Relaxed surfaces of Co5Ir3 (C2/c)

Miller indices refer to the conventional cell with roughly a = 9.9 Å, b = 9.1 Å, c = 4.9 Å, beta = 116.0°. A slab's termination, or an adsorbate's site, needn't be the most stable one. Unless it was free, the lattice is the bulk crystal's, which may come from another functional.

A (20-1) slab (30 Co and 18 Ir atoms, net moment 69.4 μB), relaxed in r2SCAN:
48
Lattice="6.8942 0 0 -0.9419 6.8295 0 0 0 24.7809" pbc="T T F"
Ir 3.179 0.749 7.198
Co 3.691 3.245 7.236
Co 6.155 4.104 7.22
Ir 1.746 4.949 7.172
Ir 4.227 5.854 7.188
Co 5.646 1.549 7.267
Co 1.243 2.408 7.258
Co -0.239 6.736 7.277
Co 1.732 1.012 9.223
Co 4.167 1.842 9.23
Ir -0.252 2.648 9.248
Co 2.257 3.516 9.213
Co 2.749 6.13 9.226
Co 6.113 0.155 9.263
Ir 4.657 4.394 9.286
Ir 0.302 5.262 9.271
Ir 3.244 0.724 11.32
Co 1.8 4.954 11.343
Co 4.202 5.822 11.331
Ir -0.212 6.685 11.344
Co 5.642 1.601 11.372
Ir 1.266 2.466 11.379
Co 3.726 3.263 11.354
Co 6.175 4.117 11.368
Ir 6.17 0.14 13.437
Co 4.158 1.871 13.438
Co -0.217 2.708 13.413
Co 2.232 3.563 13.427
Ir 4.691 4.359 13.402
Co 0.316 5.224 13.409
Co 1.756 1.003 13.45
Ir 2.713 6.101 13.461
Ir 5.655 1.563 15.51
Ir 1.301 2.431 15.495
Ir 6.209 4.177 15.533
Co -0.155 6.67 15.518
Co 3.209 0.695 15.555
Co 3.701 3.309 15.568
Co 1.79 4.983 15.551
Co 4.226 5.813 15.558
Co 6.196 0.089 17.504
Co 2.267 3.581 17.545
Co 4.714 4.417 17.523
Co 0.311 5.276 17.514
Ir 1.731 0.971 17.593
Ir 4.211 1.877 17.609
Co -0.198 2.721 17.561
Ir 2.778 6.076 17.583

A (010) slab (30 Co and 18 Ir atoms, net moment 68.4 μB), relaxed in r2SCAN with the first 16 atoms held:
48
Lattice="4.9077 0 0 -0.5926 8.82 0 0 0 26.4518" pbc="T T F"
Co 0.558 1.119 11.749
Ir 4.098 3.303 11.69
Ir 2.671 5.517 11.69
Co 1.303 7.701 11.749
Ir 2.968 1.107 12.534
Co 1.6 3.291 12.474
Co 0.262 5.529 12.474
Ir 3.801 7.713 12.534
Co 1.227 0 13.995
Co -0.103 2.179 13.991
Ir 3.384 4.41 14.006
Co 1.964 6.641 13.991
Ir 0.931 4.41 14.747
Co 3.681 0 14.758
Co 2.351 2.179 14.762
Co 4.418 6.641 14.762
Ir 0.529 1.108 7.24
Ir 1.332 7.712 7.24
Co 4.049 3.297 7.375
Co 2.72 5.523 7.375
Ir 1.619 3.308 7.927
Ir 0.242 5.512 7.927
Co 3.024 1.119 7.958
Co 3.745 7.701 7.958
Ir 1.227 0 9.467
Co 4.73 2.237 9.466
Co 3.384 4.41 9.461
Co 2.039 6.583 9.466
Ir 3.681 0 10.225
Co 2.261 2.253 10.204
Co 0.931 4.41 10.189
Co -0.4 6.567 10.204
Ir 0.528 1.105 16.234
Ir 1.333 7.715 16.234
Co 4.061 3.287 16.282
Co 2.708 5.533 16.282
Co 3.029 1.115 17.026
Co 3.74 7.705 17.026
Ir 1.662 3.308 17.063
Ir 0.2 5.512 17.063
Co 4.72 2.246 18.533
Co 3.384 4.41 18.548
Co 2.049 6.574 18.533
Ir 1.227 0 18.601
Co 2.345 2.207 19.173
Co 0.931 4.41 19.192
Co 4.424 6.613 19.173
Ir 3.681 0 19.264

A (221) slab (50 Co and 30 Ir atoms, net moment 117.4 μB), relaxed in r2SCAN:
80
Lattice="6.6799 0 0 2.9729 13.0222 0 0 0 24.1587" pbc="T T F"
Ir 5.575 0.426 7.241
Ir 6.443 11.811 7.242
Ir 2.975 3.628 7.264
Co 7.003 6.871 7.299
Co 2.379 8.559 7.284
Co 4.4 10.245 7.307
Co 0.932 1.974 7.377
Co 4.954 5.251 7.354
Ir 6.715 9.357 7.849
Ir 7.278 4.453 7.871
Co 2.676 6.098 7.935
Ir 4.681 7.687 7.885
Co 8.8 10.991 7.945
Co 3.222 1.25 7.962
Co 5.264 2.804 7.958
Co 4.141 12.592 7.961
Co 1.924 2.82 9.44
Co 3.948 4.488 9.408
Co 5.954 6.114 9.447
Ir 8.017 7.733 9.442
Co 6.544 1.209 9.457
Ir 3.421 9.422 9.462
Co 5.449 10.959 9.487
Ir 7.523 12.621 9.481
Ir 2.152 0.406 10.159
Co 4.24 2.054 10.172
Ir 6.252 3.618 10.185
Ir 1.623 5.301 10.202
Co 3.71 6.921 10.179
Co 5.701 8.523 10.207
Co 7.729 10.19 10.187
Co 3.116 11.8 10.207
Co 5.537 0.446 11.676
Co 0.861 2.05 11.711
Ir 2.925 3.667 11.702
Ir 4.991 5.346 11.708
Ir 2.414 8.549 11.747
Co 4.421 10.176 11.723
Co 6.479 11.791 11.703
Co 7.016 6.906 11.753
Co 5.282 2.85 12.448
Co 4.695 7.746 12.436
Ir 6.702 9.373 12.412
Co 8.781 11.016 12.406
Ir 3.218 1.233 12.456
Co 7.286 4.454 12.483
Co 2.638 6.131 12.456
Ir 4.125 12.576 12.451
Ir 6.572 1.282 13.974
Co 1.903 2.846 13.987
Ir 3.992 4.494 14
Co 6 6.122 13.951
Co 8.067 7.732 13.972
Co 3.416 9.399 13.952
Co 5.406 11.001 13.98
Ir 7.493 12.621 13.957
Co 4.219 2.08 14.719
Co 6.279 3.691 14.702
Ir 1.593 5.301 14.677
Co 3.667 6.964 14.671
Ir 5.695 8.5 14.696
Ir 7.779 10.189 14.717
Co 3.163 11.809 14.712
Co 2.195 0.412 14.751
Co 0.879 2.096 16.201
Co 2.921 3.65 16.196
Co 4.975 5.33 16.198
Co 6.996 6.931 16.214
Co 6.44 11.824 16.223
Ir 5.545 0.447 16.287
Ir 2.402 8.565 16.31
Ir 4.436 10.235 16.274
Co 5.211 2.926 16.782
Co 4.163 12.671 16.804
Ir 3.169 1.272 16.895
Ir 7.248 4.474 16.917
Ir 2.673 6.111 16.916
Co 4.716 7.677 16.852
Co 6.737 9.363 16.875
Co 8.793 11.051 16.86

A (110) slab (20 Co and 12 Ir atoms, net moment 46.1 μB), relaxed in r2SCAN with the first 12 atoms held:
32
Lattice="4.9077 0 0 2.1576 6.3219 0 0 0 26.6978" pbc="T T F"
Ir 1.227 3.511 11.092
Ir 3.681 2.98 11.609
Co 1.896 1.102 11.876
Ir 4.394 0.548 12.432
Co 4.714 5.078 12.68
Co 2.26 4.525 13.218
Co 5.466 2.663 13.48
Ir 2.968 2.093 14.019
Co 1.227 0.273 14.245
Co 5.838 6.049 14.777
Ir 4.098 4.229 15.003
Co 1.6 3.659 15.542
Co 3.254 2.589 7.343
Ir 0.783 2.269 7.731
Co 4.02 0.402 8.007
Co 3.665 6.316 8.49
Ir 1.968 4.414 8.638
Co 4.346 3.812 9.174
Co 2.618 1.938 9.527
Co 5.081 1.412 10.011
Ir 5.407 5.909 10.268
Co 3.001 5.383 10.826
Co 4.825 1.811 15.8
Co 2.344 1.265 16.322
Ir 2.665 5.791 16.565
Co 5.154 5.284 17.112
Ir 3.402 3.32 17.455
Ir 5.822 2.778 18.027
Co 3.975 0.959 18.199
Ir 1.582 0.449 18.68
Co 2.004 4.909 18.858
Co 4.558 4.55 19.359
